Relaxed structures: P21 Te2O5(100) on R-3c Al2O3(01-12)

2 cells of Te2O5(100) on 3 of Al2O3(01-12), with [010] along [2-1-10]; the film is strained by +1.5% and −2.9% in the plane and −0.5% along its normal. The learned potential PET-MAD placed the film on the substrate, for up to three pairs of terminations. DFT then relaxed up to 6 Å on each side of the interface, with the rest of the substrate held and the rest of the film rigid, and the same atoms of each slab alone.

The interface (60 Al, 170 O and 32 Te atoms), relaxed in r2SCAN+rVV10:
262
Lattice="4.7491 0 0 0 15.3436 0 0 0 51.2" pbc="T T F"
O 3.141 1.017 6.575
O 3.983 3.575 6.576
O 3.141 6.132 6.575
O 3.983 8.689 6.576
O 3.141 11.246 6.575
O 3.983 13.803 6.576
Al 4.614 0.123 6.983
Al 2.51 2.68 6.984
Al 4.614 5.237 6.983
Al 2.51 7.795 6.984
Al 4.614 10.352 6.983
Al 2.51 12.909 6.984
O 0.93 1.597 7.489
O 1.445 4.154 7.489
O 0.93 6.712 7.489
O 1.445 9.268 7.489
O 0.93 11.826 7.489
O 1.445 14.383 7.489
Al 2.357 0.474 8.264
Al 0.019 3.032 8.265
Al 2.357 5.589 8.264
Al 0.019 8.146 8.265
Al 2.357 10.703 8.264
Al 0.019 13.261 8.265
O 3.11 2.291 8.714
O 4.014 4.849 8.715
O 3.11 7.406 8.714
O 4.014 9.964 8.715
O 3.11 12.521 8.714
O 4.014 15.078 8.715
O 1.638 0.562 9.991
O 0.736 3.118 9.991
O 1.638 5.676 9.991
O 0.736 8.232 9.991
O 1.638 10.791 9.991
O 0.736 13.347 9.991
Al 2.376 2.348 10.376
Al 4.748 4.905 10.377
Al 2.376 7.463 10.376
Al 4.748 10.02 10.377
Al 2.376 12.577 10.376
Al 4.748 15.134 10.377
O 3.829 1.233 11.084
O 3.295 3.791 11.084
O 3.829 6.348 11.084
O 3.295 8.905 11.084
O 3.829 11.462 11.084
O 3.295 14.02 11.084
Al 2.375 0.119 11.792
Al 0 2.676 11.792
Al 2.375 5.233 11.792
Al 0 7.79 11.792
Al 2.375 10.348 11.792
Al 0 12.905 11.792
O 1.647 1.909 12.148
O 0.727 4.466 12.148
O 1.647 7.023 12.148
O 0.727 9.58 12.148
O 1.647 12.138 12.148
O 0.727 14.695 12.148
O 3.102 0.206 13.493
O 4.022 2.763 13.493
O 3.102 5.32 13.493
O 4.022 7.878 13.493
O 3.102 10.435 13.493
O 4.022 12.992 13.493
Al 2.375 1.996 13.848
Al 0 4.553 13.848
Al 2.375 7.11 13.848
Al 0 9.668 13.848
Al 2.375 12.225 13.848
Al 0 14.782 13.848
O 0.92 0.881 14.556
O 1.454 3.438 14.556
O 0.92 5.996 14.556
O 1.454 8.553 14.556
O 0.92 11.11 14.556
O 1.454 13.667 14.556
Al 0 2.323 15.264
Al 2.375 4.881 15.264
Al 0 7.438 15.264
Al 2.375 9.995 15.264
Al 0 12.552 15.264
Al 2.375 15.11 15.264
O 3.102 1.556 15.62
O 4.022 4.114 15.62
O 3.102 6.671 15.62
O 4.022 9.228 15.62
O 3.102 11.785 15.62
O 4.022 14.343 15.62
O 0.727 2.411 16.965
O 1.647 4.968 16.965
O 0.727 7.525 16.965
O 1.647 10.082 16.965
O 0.727 12.64 16.965
O 1.647 15.197 16.965
Al 2.375 1.643 17.32
Al 0 4.201 17.32
Al 2.375 6.758 17.32
Al 0 9.315 17.32
Al 2.375 11.873 17.32
Al 0 14.43 17.32
O 3.827 0.53 18.034
O 3.296 3.078 18.027
O 3.831 5.638 18.019
O 3.29 8.212 18.012
O 3.828 10.755 18.04
O 3.295 13.314 18.039
Al 2.382 4.522 18.714
Al 4.748 7.101 18.708
Al 4.741 1.947 18.76
Al 2.38 9.648 18.752
Al 4.737 12.206 18.767
Al 2.377 14.761 18.762
O 0.739 3.751 19.053
O 1.637 6.313 19.077
O 0.734 8.889 19.124
O 1.639 11.431 19.096
O 0.738 13.981 19.131
O 1.637 1.205 19.15
O 3.966 7.178 20.324
O 3.067 4.54 20.427
O 3.155 14.837 20.406
O 3.987 2.126 20.497
O 3.1 9.771 20.487
O 4.043 12.224 20.483
Al 4.748 3.853 20.671
Al 2.347 6.41 20.773
Al 2.363 11.527 20.769
Al 2.38 1.313 20.903
Al 0.005 9.026 20.853
Al 0.047 14.058 20.875
O 0.829 5.306 21.433
O 1.413 7.807 21.538
O 0.986 0.161 21.645
O 1.309 2.775 21.587
O 0.993 10.425 21.611
O 1.532 12.97 21.558
Al 4.589 6.759 22.006
Al 2.548 14.432 22.142
Al 2.258 4.333 22.237
Al 2.403 9.177 22.283
Al 0.01 1.632 22.414
O 3.112 5.915 22.431
Al 0.074 11.922 22.398
O 4.004 8.412 22.486
O 3.22 0.731 22.56
O 4.033 13.565 22.558
O 3.262 10.913 22.917
O 3.513 3.149 23.119
O 1.288 4.297 23.756
O 0.93 11.898 23.958
O 1.058 1.611 24.118
O 1.714 9.209 24.063
Te 2.321 10.918 24.636
Te 2.295 3.068 24.669
Te 0.386 7.631 25.35
O 3.329 12.409 25.276
O 1.865 14.426 25.338
Te 0.193 15.279 25.291
O 3.384 4.535 25.376
O 2.037 6.763 25.427
O 3.683 9.864 25.712
O 3.449 1.972 25.809
O 1.181 3.541 26.253
O 1.362 11.228 26.357
O 0.887 0.989 26.756
O 4.383 6.524 26.812
O 0.96 8.724 26.797
Te 2.766 5.501 26.877
Te 2.651 13.232 26.879
O 4.233 14.27 26.87
Te 4.708 10.275 27.348
Te 4.694 2.525 27.353
O 3.851 4.086 27.915
O 3.85 11.85 27.853
O 3.57 9.098 28.403
O 3.617 1.371 28.472
O 1.235 2.779 28.743
O 1.175 10.479 28.81
O 1.521 0.04 29.409
O 1.521 7.712 29.409
Te 2.317 1.665 29.859
Te 2.317 9.337 29.859
O 3.286 3.231 30.413
Te 0.304 6.372 30.44
O 3.286 10.903 30.413
Te 0.304 14.043 30.44
O 1.83 5.284 30.489
O 1.83 12.956 30.489
O 3.487 0.648 31.092
O 3.487 8.319 31.092
O 1.119 2.224 31.324
O 1.119 9.896 31.324
O 4.209 5.273 31.931
O 4.209 12.945 31.931
Te 2.683 4.187 31.973
O 0.913 7.323 32.004
Te 2.683 11.859 31.973
O 0.913 14.995 32.004
Te 4.687 1.215 32.555
Te 4.687 8.887 32.555
O 3.903 2.846 33.009
O 3.903 10.518 33.009
O 3.639 0.005 33.666
O 3.639 7.677 33.666
O 1.266 1.501 33.904
O 1.266 9.173 33.904
O 1.521 6.347 34.568
O 1.521 14.019 34.568
Te 2.317 0.3 35.018
Te 2.317 7.972 35.018
O 3.286 1.866 35.573
O 1.83 3.919 35.648
Te 0.304 5.007 35.599
O 3.286 9.538 35.573
O 1.83 11.591 35.648
Te 0.304 12.678 35.599
O 3.487 6.955 36.251
O 3.487 14.627 36.251
O 1.119 0.859 36.484
O 1.119 8.531 36.484
Te 2.683 2.822 37.133
O 4.209 3.908 37.091
Te 2.683 10.494 37.133
O 4.209 11.58 37.091
O 0.913 5.958 37.163
O 0.913 13.63 37.163
Te 4.687 7.522 37.715
Te 4.687 15.194 37.715
O 3.903 1.481 38.168
O 3.903 9.153 38.168
O 3.671 6.378 38.913
O 3.671 14.05 38.913
O 1.285 0.172 39.062
O 1.285 7.844 39.062
O 1.455 5.13 39.756
O 1.455 12.802 39.756
Te 2.313 6.705 40.236
Te 2.313 14.377 40.236
O 3.27 0.589 40.792
O 1.815 2.651 40.774
Te 0.261 3.717 40.782
O 3.27 8.261 40.792
O 1.815 10.323 40.774
Te 0.261 11.388 40.782
O 3.42 5.669 41.552
O 3.42 13.341 41.552
O 1.102 7.294 41.741
O 1.102 14.966 41.741
Te 2.614 1.573 42.349
O 4.202 2.585 42.281
O 0.865 4.666 42.337
Te 2.614 9.245 42.349
O 4.202 10.257 42.281
O 0.865 12.337 42.337
Te 4.695 6.3 42.934
Te 4.695 13.972 42.934
O 3.607 0.125 43.387
O 3.607 7.797 43.387
O 0.509 6.001 44.603
O 0.509 13.673 44.603

The strained slab of P21 Te2O5(100) alone (80 O and 32 Te atoms), relaxed in r2SCAN+rVV10:
112
Lattice="4.7491 0 0 0 15.3436 0 0 0 35.84" pbc="T T F"
O 2.917 3.114 7.146
O 2.916 10.787 7.145
O 1.232 1.37 8.37
O 1.232 9.043 8.369
Te 2.324 2.851 8.796
Te 2.325 10.523 8.795
O 3.219 4.484 9.382
Te 0.269 7.575 9.38
O 3.219 12.156 9.383
Te 0.269 15.246 9.381
O 1.871 6.608 9.474
O 1.872 14.279 9.474
O 3.482 1.861 9.983
O 3.483 9.534 9.982
O 1.045 3.47 10.17
O 1.045 11.141 10.169
O 0.879 0.883 10.946
Te 2.656 5.437 10.941
O 4.224 6.461 10.937
O 0.878 8.555 10.945
Te 2.655 13.108 10.942
O 4.223 14.132 10.937
Te 4.691 2.443 11.477
Te 4.69 10.115 11.477
O 3.829 4.004 11.953
O 3.828 11.676 11.953
O 3.647 1.316 12.644
O 3.647 8.989 12.643
O 1.285 2.763 12.806
O 1.285 10.434 12.806
O 1.52 0.009 13.539
O 1.52 7.681 13.539
Te 2.315 1.634 13.99
Te 2.315 9.306 13.99
O 3.284 3.2 14.544
O 3.284 10.872 14.544
O 1.828 5.253 14.619
Te 0.302 6.34 14.571
O 1.828 12.925 14.619
Te 0.302 14.012 14.571
O 3.486 0.617 15.223
O 3.486 8.288 15.223
O 1.117 2.193 15.455
O 1.117 9.865 15.455
Te 2.681 4.156 16.104
O 4.207 5.242 16.062
O 0.911 7.292 16.134
Te 2.681 11.828 16.104
O 4.207 12.914 16.062
O 0.911 14.963 16.134
Te 4.685 1.184 16.686
Te 4.685 8.856 16.686
O 3.901 2.815 17.139
O 3.901 10.487 17.139
O 3.638 7.646 17.797
O 3.638 15.318 17.797
O 1.264 1.47 18.034
O 1.264 9.142 18.034
O 1.52 6.316 18.699
O 1.52 13.988 18.699
Te 2.315 0.269 19.149
Te 2.315 7.941 19.149
O 3.284 1.835 19.703
Te 0.302 4.976 19.73
O 3.284 9.507 19.703
Te 0.302 12.647 19.73
O 1.828 3.888 19.779
O 1.828 11.56 19.779
O 3.486 6.924 20.382
O 3.486 14.595 20.382
O 1.117 0.828 20.614
O 1.117 8.5 20.614
O 4.207 3.877 21.221
O 4.207 11.549 21.221
Te 2.681 2.791 21.263
O 0.911 5.927 21.294
Te 2.681 10.463 21.263
O 0.911 13.599 21.294
Te 4.685 7.491 21.846
Te 4.685 15.163 21.846
O 3.901 1.45 22.299
O 3.901 9.122 22.299
O 3.669 6.347 23.044
O 3.669 14.019 23.044
O 1.284 0.141 23.193
O 1.284 7.813 23.193
O 1.453 5.099 23.887
O 1.453 12.771 23.887
Te 2.311 6.674 24.367
Te 2.311 14.346 24.367
O 3.268 0.558 24.923
O 1.814 2.62 24.904
Te 0.259 3.685 24.913
O 3.268 8.23 24.923
O 1.814 10.291 24.904
Te 0.259 11.357 24.913
O 3.418 5.638 25.683
O 3.418 13.31 25.683
O 1.1 7.263 25.872
O 1.1 14.935 25.872
O 4.2 2.554 26.412
O 4.2 10.226 26.412
Te 2.612 1.542 26.48
O 0.863 4.635 26.467
Te 2.612 9.214 26.48
O 0.863 12.306 26.467
Te 4.693 6.269 27.065
Te 4.693 13.941 27.065
O 3.605 0.094 27.517
O 3.605 7.766 27.517
O 0.507 5.97 28.734
O 0.507 13.642 28.734

The interface (60 Al, 170 O and 32 Te atoms), relaxed in r2SCAN+rVV10:
262
Lattice="4.7491 0 0 0 15.3436 0 0 0 51.84" pbc="T T F"
O 3.141 1.017 6.625
O 3.983 3.575 6.627
O 3.141 6.132 6.625
O 3.983 8.689 6.627
O 3.141 11.246 6.625
O 3.983 13.803 6.627
Al 4.614 0.123 7.034
Al 2.51 2.68 7.034
Al 4.614 5.237 7.034
Al 2.51 7.795 7.034
Al 4.614 10.352 7.034
Al 2.51 12.909 7.034
O 0.93 1.597 7.54
O 1.445 4.154 7.54
O 0.93 6.712 7.54
O 1.445 9.268 7.54
O 0.93 11.826 7.54
O 1.445 14.383 7.54
Al 2.357 0.474 8.315
Al 0.019 3.032 8.316
Al 2.357 5.589 8.315
Al 0.019 8.146 8.316
Al 2.357 10.703 8.315
Al 0.019 13.261 8.316
O 3.11 2.291 8.764
O 4.014 4.849 8.765
O 3.11 7.406 8.764
O 4.014 9.964 8.765
O 3.11 12.521 8.764
O 4.014 15.078 8.765
O 1.638 0.562 10.041
O 0.736 3.118 10.042
O 1.638 5.676 10.041
O 0.736 8.232 10.042
O 1.638 10.791 10.041
O 0.736 13.347 10.042
Al 2.376 2.348 10.427
Al 4.748 4.905 10.428
Al 2.376 7.463 10.427
Al 4.748 10.02 10.428
Al 2.376 12.577 10.427
Al 4.748 15.134 10.428
O 3.829 1.233 11.135
O 3.295 3.791 11.135
O 3.829 6.348 11.135
O 3.295 8.905 11.135
O 3.829 11.462 11.135
O 3.295 14.02 11.135
Al 2.375 0.119 11.843
Al 0 2.676 11.843
Al 2.375 5.233 11.843
Al 0 7.79 11.843
Al 2.375 10.348 11.843
Al 0 12.905 11.843
O 1.647 1.909 12.198
O 0.727 4.466 12.198
O 1.647 7.023 12.198
O 0.727 9.58 12.198
O 1.647 12.138 12.198
O 0.727 14.695 12.198
O 3.102 0.206 13.544
O 4.022 2.763 13.544
O 3.102 5.32 13.544
O 4.022 7.878 13.544
O 3.102 10.435 13.544
O 4.022 12.992 13.544
Al 2.375 1.996 13.899
Al 0 4.553 13.899
Al 2.375 7.11 13.899
Al 0 9.668 13.899
Al 2.375 12.225 13.899
Al 0 14.782 13.899
O 0.92 0.881 14.607
O 1.454 3.438 14.607
O 0.92 5.996 14.607
O 1.454 8.553 14.607
O 0.92 11.11 14.607
O 1.454 13.667 14.607
Al 0 2.323 15.315
Al 2.375 4.881 15.315
Al 0 7.438 15.315
Al 2.375 9.995 15.315
Al 0 12.552 15.315
Al 2.375 15.11 15.315
O 3.102 1.556 15.67
O 4.022 4.114 15.67
O 3.102 6.671 15.67
O 4.022 9.228 15.67
O 3.102 11.785 15.67
O 4.022 14.343 15.67
O 0.727 2.411 17.015
O 1.647 4.968 17.015
O 0.727 7.525 17.015
O 1.647 10.082 17.015
O 0.727 12.64 17.015
O 1.647 15.197 17.015
Al 2.375 1.643 17.371
Al 0 4.201 17.371
Al 2.375 6.758 17.371
Al 0 9.315 17.371
Al 2.375 11.873 17.371
Al 0 14.43 17.371
O 3.825 0.513 18.082
O 3.289 3.077 18.058
O 3.836 5.64 18.053
O 3.297 8.21 18.056
O 3.821 10.775 18.081
O 3.297 13.309 18.095
Al 4.74 1.977 18.784
Al 2.372 4.526 18.771
Al 0.009 7.072 18.776
Al 2.375 9.64 18.78
Al 4.733 12.198 18.804
Al 2.384 14.76 18.8
O 1.659 6.317 19.142
O 0.737 8.892 19.147
O 0.733 13.981 19.148
O 1.626 1.171 19.175
O 0.734 3.739 19.154
O 1.622 11.462 19.197
O 3.98 2.012 20.433
O 3.122 4.569 20.415
O 4.045 7.14 20.431
O 3.124 9.76 20.422
O 3.056 14.758 20.523
O 3.985 12.37 20.591
Al 0 14.136 20.777
Al 2.326 1.252 20.898
Al 0.009 3.852 20.879
Al 2.402 6.41 20.874
Al 0.022 8.925 20.868
Al 2.321 11.541 20.932
O 0.958 5.263 21.558
O 1.488 7.867 21.581
O 0.812 0.163 21.656
O 1.409 2.703 21.658
O 0.921 10.409 21.653
O 1.349 12.984 21.743
Al 2.472 4.214 22.137
Al 2.522 9.298 22.122
Al 4.556 1.665 22.18
Al 4.706 6.75 22.274
Al 4.632 11.815 22.277
O 3.059 0.774 22.545
O 3.16 5.855 22.547
O 4.015 8.467 22.499
Al 2.253 14.487 22.521
O 3.946 3.32 22.582
O 3.103 10.987 22.602
O 3.91 13.404 23.291
O 0.79 6.505 23.892
O 1.542 14.427 24.151
O 4.023 0.413 24.845
O 3.264 7.633 24.897
Te 4.697 14.028 25.006
Te 4.482 6.313 25.349
O 0.645 12.274 25.492
Te 2.436 1.427 25.696
O 0.587 4.643 25.726
O 3.726 2.789 25.772
Te 2.365 9.207 25.848
O 3.971 10.167 25.842
O 3.347 13.419 26.409
O 3.196 5.608 26.648
O 0.82 7.261 26.571
O 0.902 14.854 26.556
O 1.426 2.499 27.181
Te 0.041 11.496 27.181
O 3.105 0.614 27.324
Te 4.718 3.632 27.283
O 1.539 10.337 27.277
O 3.002 8.232 27.411
Te 2.214 14.342 27.845
Te 2.118 6.629 27.958
O 1.418 12.7 28.201
O 1.255 5.044 28.34
O 1.143 7.758 29.147
O 1.206 0.025 29.152
O 3.509 6.295 29.231
O 3.577 13.975 29.158
O 3.743 1.361 29.981
O 3.743 9.033 29.981
Te 4.539 7.407 30.431
Te 4.539 15.079 30.431
Te 2.526 2.701 31.012
O 0.759 5.841 30.986
Te 2.526 10.373 31.012
O 0.759 13.513 30.986
O 4.052 3.788 31.061
O 4.052 11.46 31.061
O 0.96 0.753 31.664
O 0.96 8.425 31.664
O 3.34 6.848 31.896
O 3.34 14.52 31.896
O 1.682 3.799 32.504
Te 0.155 4.886 32.545
O 1.682 11.471 32.504
Te 0.155 12.557 32.545
O 3.135 1.75 32.576
O 3.135 9.422 32.576
Te 2.159 0.186 33.128
Te 2.159 7.858 33.128
O 1.376 6.226 33.581
O 1.376 13.898 33.581
O 1.112 1.396 34.238
O 1.112 9.067 34.238
O 3.487 7.571 34.476
O 3.487 15.243 34.476
O 3.743 2.726 35.14
O 3.743 10.397 35.14
Te 4.539 1.1 35.59
Te 4.539 8.772 35.59
O 0.759 7.206 36.145
O 0.759 14.878 36.145
Te 2.526 4.066 36.172
O 4.052 5.153 36.22
Te 2.526 11.738 36.172
O 4.052 12.825 36.22
O 0.96 2.118 36.824
O 0.96 9.79 36.824
O 3.34 0.541 37.056
O 3.34 8.213 37.056
O 3.135 3.115 37.735
O 1.682 5.164 37.663
Te 0.155 6.25 37.705
O 3.135 10.786 37.735
O 1.682 12.836 37.663
Te 0.155 13.922 37.705
Te 2.159 1.55 38.287
Te 2.159 9.222 38.287
O 1.376 7.591 38.74
O 1.376 15.263 38.74
O 1.143 2.69 39.49
O 1.143 10.362 39.49
O 3.51 1.226 39.627
O 3.51 8.898 39.627
O 3.669 3.938 40.345
O 3.669 11.61 40.345
Te 4.534 2.36 40.811
Te 4.534 10.032 40.811
O 0.732 0.796 41.365
Te 2.46 5.342 41.372
O 4.014 6.411 41.36
O 0.732 8.468 41.365
Te 2.46 13.014 41.372
O 4.014 14.083 41.36
O 0.893 3.39 42.131
O 0.893 11.062 42.131
O 3.31 1.763 42.298
O 3.31 9.435 42.298
O 3.066 4.403 42.936
O 1.655 6.485 42.864
Te 0.066 7.497 42.926
O 3.066 12.075 42.936
O 1.655 14.157 42.864
Te 0.066 15.169 42.926
Te 2.174 2.75 43.516
Te 2.174 10.422 43.516
O 1.052 1.281 43.965
O 1.052 8.952 43.965
O 2.832 2.973 45.16
O 2.832 10.645 45.16

The strained slab of P21 Te2O5(100) alone (80 O and 32 Te atoms), relaxed in r2SCAN+rVV10:
112
Lattice="4.7491 0 0 0 15.3436 0 0 0 35.84" pbc="T T F"
O 0.397 5.967 7.149
O 0.398 13.637 7.15
O 3.452 0.03 8.374
O 3.452 7.703 8.373
Te 4.546 6.223 8.797
Te 4.546 13.893 8.797
Te 2.488 1.498 9.383
O 0.69 4.588 9.383
Te 2.487 9.171 9.384
O 0.689 12.258 9.385
O 4.09 2.466 9.474
O 4.09 10.138 9.474
O 0.954 7.212 9.986
O 0.954 14.881 9.988
O 3.264 5.603 10.169
O 3.265 13.276 10.172
O 3.098 0.518 10.948
O 1.692 2.607 10.941
Te 0.127 3.635 10.942
O 3.098 8.191 10.948
O 1.689 10.279 10.941
Te 0.124 11.307 10.944
Te 2.162 6.629 11.479
Te 2.163 14.301 11.481
O 1.301 5.067 11.953
O 1.3 12.739 11.953
O 1.118 0.083 12.646
O 1.119 7.754 12.647
O 3.506 6.308 12.808
O 3.508 13.978 12.808
O 3.74 1.388 13.543
O 3.74 9.06 13.543
Te 4.536 7.434 13.994
Te 4.536 15.106 13.994
O 0.756 5.868 14.548
O 0.756 13.54 14.548
Te 2.523 2.728 14.575
O 4.049 3.815 14.623
Te 2.523 10.4 14.575
O 4.049 11.487 14.623
O 0.957 0.78 15.227
O 0.957 8.452 15.227
O 3.338 6.875 15.459
O 3.338 14.547 15.459
O 3.132 1.777 16.138
O 1.679 3.826 16.066
Te 0.153 4.912 16.108
O 3.132 9.448 16.138
O 1.679 11.498 16.066
Te 0.153 12.584 16.108
Te 2.157 0.213 16.69
Te 2.157 7.884 16.69
O 1.373 6.253 17.143
O 1.373 13.925 17.143
O 1.109 1.422 17.801
O 1.109 9.094 17.801
O 3.485 7.598 18.038
O 3.485 15.27 18.038
O 3.74 2.753 18.703
O 3.74 10.424 18.703
Te 4.536 1.127 19.153
Te 4.536 8.799 19.153
Te 2.523 4.093 19.734
O 0.756 7.233 19.708
Te 2.523 11.764 19.734
O 0.756 14.905 19.708
O 4.049 5.18 19.783
O 4.049 12.852 19.783
O 0.957 2.145 20.386
O 0.957 9.816 20.386
O 3.338 0.568 20.618
O 3.338 8.24 20.618
O 1.679 5.191 21.226
O 1.679 12.863 21.226
O 3.132 3.141 21.298
Te 0.153 6.277 21.267
O 3.132 10.813 21.298
Te 0.153 13.949 21.267
Te 2.157 1.577 21.849
Te 2.157 9.249 21.849
O 1.373 7.618 22.303
O 1.373 15.29 22.303
O 1.141 2.717 23.052
O 1.141 10.389 23.052
O 3.507 1.253 23.19
O 3.507 8.925 23.19
O 3.667 3.965 23.908
O 3.667 11.637 23.908
Te 4.532 2.387 24.373
Te 4.532 10.059 24.373
O 0.729 0.823 24.928
Te 2.458 5.369 24.935
O 4.011 6.438 24.923
O 0.729 8.495 24.928
Te 2.458 13.041 24.935
O 4.011 14.11 24.923
O 0.891 3.417 25.694
O 0.891 11.089 25.694
O 3.308 1.79 25.861
O 3.308 9.461 25.861
O 1.652 6.512 26.426
O 1.652 14.184 26.426
O 3.063 4.43 26.499
Te 0.064 7.524 26.488
O 3.063 12.101 26.499
Te 0.064 15.196 26.488
Te 2.171 2.777 27.078
Te 2.171 10.449 27.078
O 1.05 1.308 27.527
O 1.05 8.979 27.527
O 2.829 3 28.723
O 2.829 10.672 28.723
